Relaxed structures: CuSn with Ag on 4 of 10 Cu sites and Zn on 2 of 10 Sn sites

The cell and atoms relaxed within their starting symmetry. The learned potential PET-MAD chose the sites of any additives.

The crystal (Ag4Cu6Sn8Zn2), relaxed in r2SCAN:
{"group": "P-1", "cell": {"a": 6.697, "b": 7.098, "c": 8.859, "alpha": 66.67, "beta": 88.3, "gamma": 89.73}, "sites": [["Ag", "2i", 0.2153, 0.6142, 0.7747], ["Ag", "2i", 0.4359, 0.1582, 0.5714], ["Cu", "1a", 0, 0, 0], ["Cu", "1e", 0.5, 0.5, 0], ["Cu", "2i", 0.1025, 0.3069, 0.4025], ["Cu", "2i", 0.2938, 0.9113, 0.1952], ["Sn", "2i", 0.0474, 0.2989, 0.6969], ["Sn", "2i", 0.1558, 0.2845, 0.109], ["Sn", "2i", 0.3565, 0.8861, 0.9075], ["Sn", "2i", 0.4243, 0.5371, 0.2914], ["Zn", "2i", 0.1816, 0.9372, 0.467]]}
